Relaxed structures from a DFT study of these cases:
- MoF6 adsorbed on a full inhibitor layer of butylphosphonic acid (bound by BuPO3H2 + OH* → PC4H10O3* + H2O; 5.4 per nm²) on amorphous Al2O3 with 7.2 OH per nm²
- the reaction [C4H9O3P]H* + MoF6 → [C4H9O3P]MoF5* + HF at a full inhibitor layer of butylphosphonic acid (bound by BuPO3H2 + OH* → PC4H10O3* + H2O; 5.4 per nm²) on amorphous Al2O3 with 7.2 OH per nm²
- the reaction O-H* + MoF6 → O-MoF5* + HF at a full inhibitor layer of butylphosphonic acid (bound by BuPO3H2 + OH* → PC4H10O3* + H2O; 5.4 per nm²) on amorphous Al2O3 with 7.2 OH per nm²
- the reaction MoF6 → MoF5* + F* at a full inhibitor layer of butylphosphonic acid (bound by BuPO3H2 + OH* → PC4H10O3* + H2O; 5.4 per nm²) on amorphous Al2O3 with 7.2 OH per nm²
- MoF6 adsorbed on a full inhibitor layer of butylphosphonic acid (bound by BuPO3H2 + OH* → PC4H10O3* + H2O; 5.4 per nm²), less one molecule per cell, on amorphous Al2O3 with 7.2 OH per nm²
- the reaction [C4H9O3P]H* + MoF6 → [C4H9O3P]MoF5* + HF at a full inhibitor layer of butylphosphonic acid (bound by BuPO3H2 + OH* → PC4H10O3* + H2O; 5.4 per nm²), less one molecule per cell, on amorphous Al2O3 with 7.2 OH per nm²
- the reaction O-H* + MoF6 → O-MoF5* + HF at a full inhibitor layer of butylphosphonic acid (bound by BuPO3H2 + OH* → PC4H10O3* + H2O; 5.4 per nm²), less one molecule per cell, on amorphous Al2O3 with 7.2 OH per nm²
- the reaction MoF6 → MoF5* + F* at a full inhibitor layer of butylphosphonic acid (bound by BuPO3H2 + OH* → PC4H10O3* + H2O; 5.4 per nm²), less one molecule per cell, on amorphous Al2O3 with 7.2 OH per nm²

They can include metastable forms and reference structures, such as a clean host or a free molecule. Learned potentials proposed many of the starting structures, and made any amorphous part.

A slab (Al36C20F5H58MoO71P5), relaxed in r2SCAN+rVV10 with the first 52 atoms held:
196
Lattice="10.3634 0 0 -0.0736 10.699 0 0 0 32.5" pbc="T T F"
H 0.559 4.656 6
H 9.607 0.713 6.199
H 5.632 10.403 6.731
O 0.467 5.129 6.829
O 9.748 10.666 6.761
H 9.216 6.821 7.071
O 5.081 10.394 7.52
H 5.85 3.325 7.611
H 1.074 0.032 7.696
O 8.667 6.339 7.703
O 9.895 2.857 7.856
O 7.309 9.059 7.923
O 7.394 1.112 8.008
O 5.21 2.731 8.013
O 2.407 3.369 8.13
Al 9.449 4.684 8.081
Al 1.776 5.05 8.104
O 2.843 6.349 8.106
Al 8.641 10.293 8.097
O 1.708 0.529 8.281
Al 1.059 2.227 8.485
Al 5.694 1.061 8.626
O 7.882 4.029 8.639
O 9.609 8.793 8.656
Al 8.473 2.212 8.85
Al 5.698 9.097 8.78
Al 8.071 7.672 8.858
O 3.776 9.044 9.201
Al 3.864 3.176 9.336
O 0.419 4.942 9.326
O 9.387 0.712 9.424
Al 3.141 7.388 9.432
O 4.031 1.361 9.509
O 6.329 7.542 9.528
Al 2.936 10.63 9.5
O 5.972 10.427 9.972
Al 6.879 4.149 10.114
O 0.801 2.328 10.245
O 5.134 4.168 10.174
Al 10.305 8.272 10.16
O 1.593 7.613 10.329
O 9.011 7.104 10.36
O 7.605 2.534 10.503
O 2.728 4.054 10.619
Al 0.226 0.58 10.739
O 4.096 6.629 10.674
Al 0.954 4.024 10.781
O 1.936 10.629 10.955
O 7.274 5.504 11.122
Al 5.875 6.843 11.183
O 9.971 9.604 11.252
Al 4.009 4.947 11.604
Al 8.9 5.938 11.716
Al 5.779 10.221 11.694
O 10.074 4.519 11.939
Al 8.127 1.932 12.089
Al 2.002 7.269 12.099
O 6.197 8.511 12.209
O 9.804 1.388 12.253
O 4.329 0.194 12.38
O 7.087 0.496 12.552
O 2.491 5.603 12.561
O 5.285 5.888 12.612
O 0.284 7.439 12.632
O 4.518 3.45 12.67
Al 2.459 10.369 12.655
Al 10.079 9.14 12.902
Al 4.018 1.833 13.146
O 2.72 8.588 13.076
O 2.329 1.511 13.311
O 7.538 3.087 13.299
O 0.818 10.325 13.434
O 8.703 5.894 13.499
Al 0.548 1.359 13.798
Al 5.921 3.505 13.839
Al 9.766 4.456 13.794
Al 6.993 8.615 13.837
O 8.718 8.609 13.831
Al 6.719 0.797 14.278
Al 2.33 5.3 14.313
Al 5.102 6.19 14.289
O 5.341 1.851 14.37
O 10.063 2.847 14.443
Al 9.874 7.038 14.38
O 0.643 5.549 14.519
O 3.457 6.633 14.692
O 6.35 7.302 14.806
O 6.215 9.884 14.839
O 5.579 4.717 15.04
O 0.801 8.248 15.062
Al 2.62 8.207 15.053
O 8.207 1.06 15.153
O 2.863 3.862 15.161
O 3.632 9.671 15.484
O 0.837 0.824 15.618
H 6.77 6.94 15.634
H 8.511 0.254 15.701
H 3.22 10.522 15.713
H 0.355 8.727 15.79
H 2.016 1.334 15.933
Al 8.817 2.705 15.861
O 9.115 6.989 16.01
O 9.148 4.5 16.055
O 2.992 1.6 16.216
O 7.102 3.114 16.334
Al 5.315 9.596 16.402
P 3.188 3.114 16.479
O 9.372 10.073 16.619
H 6.742 2.339 16.793
O 7.114 5.832 16.85
P 8.646 5.771 16.779
O 2.598 7.536 16.816
P -0.005 0.527 16.911
Al 5.848 4.498 16.912
O 4.605 3.184 16.968
O 5.025 8.029 17.099
O 9.654 1.878 17.228
O 4.386 5.692 17.374
F 6.771 9.808 17.434
H 1.067 3.249 17.559
H 1.954 4.77 17.597
P 3.879 7.117 17.562
O 4.75 0.086 17.721
C 2.053 3.689 17.739
H 1.358 9.76 18.008
F 6.925 1.378 18.118
C 1.101 0.081 18.246
H 1.997 0.703 18.254
H -0.019 5.757 18.437
C 9.258 5.872 18.445
H 7.919 7.59 18.584
O 6.324 4.138 18.732
H 9.588 7.956 18.92
H 8.84 5.013 18.974
Mo 5.82 0.179 19.121
C 2.569 3.378 19.144
C 8.81 7.204 19.088
H 2.713 2.301 19.275
H 3.562 3.819 19.252
H 2.344 7.118 19.313
C 3.394 7.425 19.263
H 3.392 8.513 19.372
F 5.753 9.057 19.539
H 9.662 10.409 19.501
C 0.39 0.098 19.604
H 0.289 1.136 19.943
H 8.549 2.392 19.881
F 7.476 0.006 20.006
O 5.552 1.973 19.968
P 6.353 3.301 19.978
H 0.641 3.534 20.098
C 1.664 3.904 20.248
H 1.603 4.997 20.169
H 5.253 6.846 20.184
F 4.405 0.023 20.342
H 1.121 8.943 20.285
H 3.882 5.727 20.433
C 4.178 6.782 20.395
C 7.993 2.993 20.606
C 8.499 7.081 20.576
C 1.071 9.977 20.643
H 8.466 3.98 20.66
H 7.654 6.391 20.7
H 2.106 10.324 20.709
H 5.386 4.998 20.865
H 8.147 8.054 20.931
H 9.983 5.594 21.15
O 5.665 4.117 21.154
H 0.171 7.257 21.305
C 9.668 6.603 21.426
C 2.174 3.51 21.627
H 2.158 2.423 21.75
C 3.883 7.439 21.74
H 4.121 8.504 21.66
H 3.209 3.827 21.766
H 7.816 1.285 21.915
H 2.806 7.374 21.937
C 7.98 2.36 22.005
H 9.727 9.745 21.963
C 0.422 10.013 22.018
H 10.118 2.268 22.144
H 1.571 3.95 22.424
H 0.562 0.311 22.455
H 9.411 6.589 22.487
H 7.149 2.763 22.591
C 9.281 2.629 22.747
H 5.738 6.88 22.712
H 0.91 9.321 22.708
H 9.421 3.712 22.841
C 4.661 6.814 22.889
H 4.409 5.758 23.018
H 4.452 7.32 23.832
H 9.174 0.904 24.054
C 9.312 1.985 24.125
H 10.261 2.168 24.631
H 8.513 2.379 24.757

A slab (Al36C20H59O71P5), relaxed in r2SCAN+rVV10 with the first 52 atoms held:
191
Lattice="10.3634 0 0 -0.0736 10.699 0 0 0 32.5" pbc="T T F"
H 0.559 4.656 6
H 9.607 0.713 6.199
H 5.632 10.403 6.731
O 0.467 5.129 6.829
O 9.748 10.666 6.761
H 9.216 6.821 7.071
O 5.081 10.394 7.52
H 5.85 3.325 7.611
H 1.074 0.032 7.696
O 8.667 6.339 7.703
O 9.895 2.857 7.856
O 7.309 9.059 7.923
O 7.394 1.112 8.008
O 5.21 2.731 8.013
O 2.407 3.369 8.13
Al 9.449 4.684 8.081
Al 1.776 5.05 8.104
O 2.843 6.349 8.106
Al 8.641 10.293 8.097
O 1.708 0.529 8.281
Al 1.059 2.227 8.485
Al 5.694 1.061 8.626
O 7.882 4.029 8.639
O 9.609 8.793 8.656
Al 8.473 2.212 8.85
Al 5.698 9.097 8.78
Al 8.071 7.672 8.858
O 3.776 9.044 9.201
Al 3.864 3.176 9.336
O 0.419 4.942 9.326
O 9.387 0.712 9.424
Al 3.141 7.388 9.432
O 4.031 1.361 9.509
O 6.329 7.542 9.528
Al 2.936 10.63 9.5
O 5.972 10.427 9.972
Al 6.879 4.149 10.114
O 0.801 2.328 10.245
O 5.134 4.168 10.174
Al 10.305 8.272 10.16
O 1.593 7.613 10.329
O 9.011 7.104 10.36
O 7.605 2.534 10.503
O 2.728 4.054 10.619
Al 0.226 0.58 10.739
O 4.096 6.629 10.674
Al 0.954 4.024 10.781
O 1.936 10.629 10.955
O 7.274 5.504 11.122
Al 5.875 6.843 11.183
O 9.971 9.604 11.252
Al 4.009 4.947 11.604
Al 8.905 5.933 11.708
Al 5.863 10.254 11.702
O 10.024 4.506 11.928
Al 8.213 1.961 12.068
Al 1.983 7.249 12.084
O 6.224 8.52 12.188
O 9.86 1.344 12.267
O 4.412 0.208 12.382
O 7.152 0.569 12.57
O 2.444 5.589 12.568
O 5.265 5.898 12.634
Al 2.553 10.36 12.634
O 4.597 3.475 12.66
O 0.29 7.441 12.662
Al 10.081 9.14 12.902
O 2.789 8.544 13.032
Al 4.123 1.853 13.17
O 7.718 3.252 13.22
O 2.448 1.456 13.335
O 0.915 10.253 13.411
O 8.6 5.973 13.461
Al 0.7 1.283 13.802
Al 6.043 3.602 13.776
Al 6.98 8.572 13.824
O 8.704 8.664 13.837
Al 9.434 4.348 13.853
Al 6.839 0.829 14.329
O 5.496 1.949 14.345
Al 2.138 5.276 14.302
Al 4.998 6.181 14.303
O 10.299 2.779 14.375
Al 9.786 6.995 14.406
O 0.438 5.455 14.576
O 3.337 6.59 14.748
O 6.178 7.369 14.829
O 6.207 9.911 14.758
Al 2.6 8.244 14.922
O 2.881 3.895 15.087
O 5.695 4.759 15.076
O 0.82 8.129 15.077
O 3.408 9.913 15.226
O 8.159 1.141 15.336
O 0.772 0.553 15.625
O 8.555 4.101 15.569
H 2.801 10.614 15.558
Al 9.161 2.477 15.715
H 6.612 7.048 15.7
O 9.017 7.259 16.038
H 0.497 8.353 15.959
Al 5.023 9.916 16.061
H 8.886 4.602 16.39
H 8.591 10.544 16.427
P 3.064 3.325 16.528
O 2.933 1.829 16.551
O 2.744 7.958 16.807
H 4.422 1.271 16.878
Al 5.751 4.907 16.908
P 0.15 0.586 17.005
O 5.207 0.662 16.993
O 6.987 6.269 16.957
O 4.456 3.646 17.114
O 9.273 10.224 17.077
O 5.129 8.58 17.174
O 9.927 1.995 17.257
H 1.916 5.253 17.306
P 8.49 6.559 17.296
H 0.88 3.846 17.358
O 4.483 6.162 17.39
C 1.888 4.192 17.574
P 4.006 7.591 17.587
O 9.267 5.336 17.673
H 6.107 1.068 17.8
O 6.796 3.929 18.007
H 2.166 0.592 18.213
H 1.316 9.704 18.198
C 1.211 0.078 18.341
O 6.889 1.429 18.527
H 7.741 8.473 18.536
H 9.476 8.253 18.603
C 8.523 7.719 18.67
H 4.583 3.167 19.042
P 6.669 2.842 19.056
C 2.211 4.021 19.055
H 2.339 2.954 19.29
H 3.168 4.511 19.271
C 3.596 7.833 19.307
H 3.394 8.902 19.427
H 2.642 7.313 19.458
C 0.605 0.353 19.721
O 5.238 2.964 19.741
H 0.189 4.157 19.763
H 1.041 5.669 19.777
H 9.875 10.653 19.774
H 0.52 1.436 19.87
H 8.821 2.981 19.898
C 1.161 4.601 19.99
C 8.426 7.019 20.024
H 9.191 6.239 20.065
H 7.462 6.503 20.117
H 4.823 6.295 20.185
H 5.568 7.887 20.179
C 4.618 7.363 20.332
C 7.838 3.128 20.358
H 7.769 4.189 20.618
H 2.487 0.114 20.732
H 1.437 9.357 20.674
C 1.386 10.442 20.827
H 9.476 8.621 20.982
C 8.616 7.977 21.195
H 7.827 1.198 21.32
H 7.752 8.648 21.272
C 1.537 4.386 21.449
C 7.661 2.246 21.592
H 1.644 3.32 21.67
H 2.496 4.858 21.682
C 4.119 7.599 21.754
H 3.138 7.123 21.868
H 3.955 8.672 21.902
H 6.629 2.317 21.953
H 0.787 4.792 22.132
C 0.932 0.031 22.224
H 9.645 2.583 22.337
H 10.184 10.403 22.324
H 0.963 1.099 22.446
H 9.789 6.691 22.477
C 8.852 7.251 22.513
C 8.618 2.65 22.707
H 5.262 6.002 22.666
H 8.052 6.535 22.724
H 6.04 7.583 22.749
C 5.078 7.071 22.809
H 8.453 3.706 22.953
H 1.445 10.215 22.986
H 8.909 7.943 23.356
H 8.603 0.74 23.734
H 4.687 7.212 23.818
C 8.455 1.799 23.958
H 7.452 1.911 24.377
H 9.173 2.079 24.73

A slab (Al36C20H59O71P5), relaxed in r2SCAN+rVV10 with the first 52 atoms held:
191
Lattice="10.3634 0 0 -0.0736 10.699 0 0 0 32.5" pbc="T T F"
H 0.559 4.656 6
H 9.607 0.713 6.199
H 5.632 10.403 6.731
O 0.467 5.129 6.829
O 9.748 10.666 6.761
H 9.216 6.821 7.071
O 5.081 10.394 7.52
H 5.85 3.325 7.611
H 1.074 0.032 7.696
O 8.667 6.339 7.703
O 9.895 2.857 7.856
O 7.309 9.059 7.923
O 7.394 1.112 8.008
O 5.21 2.731 8.013
O 2.407 3.369 8.13
Al 9.449 4.684 8.081
Al 1.776 5.05 8.104
O 2.843 6.349 8.106
Al 8.641 10.293 8.097
O 1.708 0.529 8.281
Al 1.059 2.227 8.485
Al 5.694 1.061 8.626
O 7.882 4.029 8.639
O 9.609 8.793 8.656
Al 8.473 2.212 8.85
Al 5.698 9.097 8.78
Al 8.071 7.672 8.858
O 3.776 9.044 9.201
Al 3.864 3.176 9.336
O 0.419 4.942 9.326
O 9.387 0.712 9.424
Al 3.141 7.388 9.432
O 4.031 1.361 9.509
O 6.329 7.542 9.528
Al 2.936 10.63 9.5
O 5.972 10.427 9.972
Al 6.879 4.149 10.114
O 0.801 2.328 10.245
O 5.134 4.168 10.174
Al 10.305 8.272 10.16
O 1.593 7.613 10.329
O 9.011 7.104 10.36
O 7.605 2.534 10.503
O 2.728 4.054 10.619
Al 0.226 0.58 10.739
O 4.096 6.629 10.674
Al 0.954 4.024 10.781
O 1.936 10.629 10.955
O 7.274 5.504 11.122
Al 5.875 6.843 11.183
O 9.971 9.604 11.252
Al 4.009 4.947 11.604
Al 8.91 5.923 11.72
Al 5.855 10.252 11.691
O 10.03 4.493 11.937
Al 8.228 1.972 12.059
Al 1.98 7.253 12.081
O 6.22 8.522 12.175
O 9.874 1.373 12.26
O 4.411 0.211 12.384
O 7.164 0.564 12.518
O 2.449 5.594 12.579
O 5.264 5.899 12.63
Al 2.536 10.378 12.638
O 4.59 3.482 12.701
O 0.286 7.437 12.657
Al 10.076 9.14 12.906
O 2.779 8.555 13.03
Al 4.141 1.844 13.176
O 7.702 3.23 13.229
O 2.455 1.473 13.351
O 0.89 10.28 13.405
O 8.609 5.955 13.476
Al 0.682 1.313 13.827
Al 6.048 3.619 13.807
Al 6.973 8.587 13.806
O 8.699 8.649 13.844
Al 9.442 4.302 13.902
Al 6.903 0.824 14.263
Al 2.133 5.296 14.31
Al 5.005 6.202 14.294
O 5.533 1.937 14.366
Al 9.793 6.985 14.405
O 10.234 2.735 14.486
O 0.441 5.451 14.592
O 6.192 9.94 14.721
O 3.34 6.593 14.759
O 6.159 7.409 14.815
Al 2.608 8.251 14.912
O 0.829 8.142 15.045
O 5.697 4.799 15.092
O 8.299 1.002 15.202
O 2.803 3.915 15.185
O 3.404 9.928 15.227
O 8.53 4.133 15.544
H 2.671 10.542 15.505
O 1.08 0.511 15.637
H 6.63 7.055 15.67
Al 8.96 2.451 15.91
H 0.497 8.373 15.925
Al 5.029 9.981 16.036
O 9.118 7.269 16.093
H 8.864 4.636 16.345
H 8.816 10.48 16.257
P 3.144 3.444 16.607
O 3.008 1.894 16.674
H 5.951 1.374 16.784
H 3.927 1.485 16.833
O 7.015 6.326 16.85
O 2.712 7.99 16.808
P 0.348 0.545 16.961
O 5.255 0.727 17.004
O 4.575 3.667 17.033
Al 5.75 5.029 16.972
O 9.47 10.175 16.953
O 10.123 1.938 17.204
O 5.084 8.671 17.187
O 7.51 2.41 17.282
P 8.497 6.576 17.305
O 4.469 6.242 17.411
H 1.038 3.789 17.65
H 2.001 5.255 17.6
P 3.976 7.668 17.599
O 9.205 5.319 17.712
C 2.046 4.18 17.803
H 2.314 0.471 18.276
H 1.365 9.638 18.283
C 1.324 0.024 18.366
H 8.157 8.689 18.41
O 6.509 4.385 18.497
P 7.119 2.994 18.631
H 5.635 1.426 18.664
C 8.345 7.663 18.733
H 9.326 3.406 19.169
C 2.565 3.903 19.217
H 7.429 7.299 19.21
O 6.081 2.003 19.317
H 3.589 4.28 19.308
C 3.57 7.919 19.321
H 2.632 2.819 19.376
H -0.02 8.17 19.41
H 3.369 8.988 19.439
H 2.614 7.405 19.475
C 0.677 0.428 19.691
H 0.51 1.509 19.687
H 9.848 6.522 19.749
C 9.494 7.557 19.735
C 8.486 3.062 19.776
H 9.978 10.661 19.775
H 8.687 2.031 20.078
H 0.68 4.131 20.226
H 1.625 5.594 20.156
H 4.831 6.394 20.184
H 5.525 8.008 20.226
C 1.702 4.512 20.311
C 4.591 7.451 20.351
H 8.171 4.998 20.653
H 2.502 0.551 20.816
C 1.524 0.061 20.901
H 1.648 9.683 20.896
C 8.313 3.967 20.993
C 9.068 7.95 21.146
H 8.828 9.02 21.183
H 8.135 7.425 21.381
H 6.221 3.814 21.491
H 9.258 3.954 21.55
C 2.263 4.223 21.696
H 3.268 4.639 21.804
C 4.066 7.647 21.77
H 2.338 3.146 21.87
C 7.189 3.577 21.946
H 3.101 7.134 21.864
H 3.864 8.711 21.935
H 0.702 8.09 22.002
H 7.192 2.491 22.093
C 0.853 0.458 22.208
H 0.638 1.529 22.226
H 10.292 6.519 22.206
C 10.11 7.598 22.199
H 10.195 10.628 22.335
H 1.64 4.647 22.487
H 5.211 6.06 22.687
C 5.025 7.126 22.828
H 5.988 7.639 22.772
H 1.48 0.227 23.071
H 7.414 5.362 23.16
H 9.789 7.889 23.202
C 7.336 4.279 23.289
H 8.244 3.947 23.799
H 4.629 7.266 23.835
H 6.49 4.083 23.95

A slab (Al36C20F5H58MoO71P5), relaxed in r2SCAN+rVV10 with the first 52 atoms held:
196
Lattice="10.3634 0 0 -0.0736 10.699 0 0 0 32.5" pbc="T T F"
H 0.559 4.656 6
H 9.607 0.713 6.199
H 5.632 10.403 6.731
O 0.467 5.129 6.829
O 9.748 10.666 6.761
H 9.216 6.821 7.071
O 5.081 10.394 7.52
H 5.85 3.325 7.611
H 1.074 0.032 7.696
O 8.667 6.339 7.703
O 9.895 2.857 7.856
O 7.309 9.059 7.923
O 7.394 1.112 8.008
O 5.21 2.731 8.013
O 2.407 3.369 8.13
Al 9.449 4.684 8.081
Al 1.776 5.05 8.104
O 2.843 6.349 8.106
Al 8.641 10.293 8.097
O 1.708 0.529 8.281
Al 1.059 2.227 8.485
Al 5.694 1.061 8.626
O 7.882 4.029 8.639
O 9.609 8.793 8.656
Al 8.473 2.212 8.85
Al 5.698 9.097 8.78
Al 8.071 7.672 8.858
O 3.776 9.044 9.201
Al 3.864 3.176 9.336
O 0.419 4.942 9.326
O 9.387 0.712 9.424
Al 3.141 7.388 9.432
O 4.031 1.361 9.509
O 6.329 7.542 9.528
Al 2.936 10.63 9.5
O 5.972 10.427 9.972
Al 6.879 4.149 10.114
O 0.801 2.328 10.245
O 5.134 4.168 10.174
Al 10.305 8.272 10.16
O 1.593 7.613 10.329
O 9.011 7.104 10.36
O 7.605 2.534 10.503
O 2.728 4.054 10.619
Al 0.226 0.58 10.739
O 4.096 6.629 10.674
Al 0.954 4.024 10.781
O 1.936 10.629 10.955
O 7.274 5.504 11.122
Al 5.875 6.843 11.183
O 9.971 9.604 11.252
Al 4.009 4.947 11.604
Al 8.911 5.921 11.712
Al 5.858 10.258 11.695
O 10.027 4.487 11.933
Al 8.224 1.973 12.064
Al 1.98 7.242 12.079
O 6.215 8.526 12.178
O 9.871 1.373 12.263
O 4.411 0.216 12.384
O 7.161 0.57 12.541
O 2.449 5.584 12.585
O 5.265 5.904 12.633
O 0.281 7.426 12.644
Al 2.541 10.376 12.635
O 4.586 3.493 12.699
Al 10.085 9.135 12.904
O 2.772 8.551 13.021
Al 4.139 1.852 13.172
O 7.706 3.241 13.23
O 2.454 1.481 13.343
O 0.894 10.282 13.4
O 8.602 5.947 13.463
Al 0.694 1.312 13.824
Al 6.046 3.629 13.806
Al 6.974 8.595 13.807
O 8.698 8.654 13.828
Al 9.431 4.298 13.887
Al 6.878 0.837 14.291
Al 2.136 5.281 14.323
Al 5 6.21 14.296
O 5.52 1.955 14.359
Al 9.788 6.972 14.381
O 10.233 2.728 14.488
O 0.439 5.439 14.579
O 6.193 9.938 14.73
O 3.332 6.599 14.75
O 6.163 7.411 14.819
Al 2.589 8.252 14.905
O 0.803 8.144 15.022
O 5.702 4.81 15.095
O 2.803 3.918 15.233
O 3.395 9.919 15.214
O 8.23 1.066 15.283
H 2.671 10.538 15.503
O 1.089 0.504 15.632
O 8.537 4.14 15.553
H 6.61 7.089 15.683
Al 9.018 2.478 15.925
H 0.46 8.415 15.884
O 9.068 7.23 16.034
Al 5.016 9.967 16.039
H 8.767 10.569 16.229
H 8.867 4.661 16.34
P 3.163 3.417 16.644
O 3.013 1.876 16.712
O 2.661 7.987 16.797
H 3.947 1.442 16.87
O 6.985 6.348 16.93
O 9.431 10.196 16.89
P 0.344 0.521 16.952
O 5.198 0.711 16.984
H 5.927 1.343 16.957
O 4.61 3.637 17.042
Al 5.72 5.045 16.969
O 10.158 1.929 17.216
O 5.038 8.64 17.172
O 4.409 6.218 17.344
P 8.489 6.604 17.299
O 7.628 2.519 17.437
P 3.925 7.644 17.579
H 1.087 3.722 17.74
H 2.021 5.212 17.705
O 9.184 5.343 17.731
C 2.089 4.134 17.877
H 2.287 0.276 18.306
H 1.215 9.525 18.258
H 7.713 8.533 18.443
C 1.187 10.615 18.361
H 9.452 8.382 18.515
O 6.439 4.451 18.576
C 8.521 7.819 18.617
P 7.251 3.191 18.72
H 2.812 2.728 19.342
C 2.649 3.81 19.266
C 3.529 7.8 19.314
H 3.637 4.269 19.375
H 2.565 7.287 19.429
F 6.25 10.141 19.388
O 6.246 2.098 19.453
H 9.194 4.095 19.541
H 3.343 8.859 19.519
H 9.884 0.176 19.626
C 0.606 0.331 19.684
F 4.044 0.619 19.802
H 0.756 1.407 19.827
C 8.501 3.365 19.972
H 4.822 6.207 19.985
C 8.437 7.2 20.009
H 9.018 2.405 20.052
H 7.57 6.534 20.073
H 9.319 6.567 20.161
H 5.47 7.815 20.248
H 0.773 3.782 20.303
C 4.55 7.223 20.289
C 1.756 4.245 20.416
H 1.585 5.327 20.366
Mo 5.729 0.742 20.541
H 8.98 9.113 20.826
H 0.866 9.205 20.77
C 1.078 10.274 20.89
H 2.167 10.368 20.919
C 8.362 8.256 21.109
H 7.452 4.783 21.222
H 7.341 8.64 21.178
C 7.96 3.822 21.33
F 7.39 0.739 21.364
H 7.212 3.119 21.7
H 3.11 6.58 21.744
C 4.013 7.2 21.716
F 5.209 10.073 21.715
F 5.074 1.907 21.816
H 2.459 2.773 21.839
C 2.356 3.859 21.76
H 3.356 4.281 21.882
H 3.704 8.209 22.005
H 9.718 4.778 22.12
H 9.834 0.044 22.186
C 0.563 0.084 22.199
H 9.69 3.038 22.337
H 0.853 1.123 22.372
C 9.065 3.938 22.374
H 5.375 5.669 22.429
H 9.865 7.45 22.446
C 8.809 7.734 22.466
H 1.743 4.2 22.597
C 5.037 6.672 22.709
H 5.914 7.322 22.739
H 8.238 6.848 22.752
H 0.839 10.195 23.049
H 8.678 8.482 23.251
H 4.629 6.615 23.719
C 8.503 4.107 23.779
H 7.829 4.965 23.837
H 7.932 3.223 24.073
H 9.296 4.256 24.513
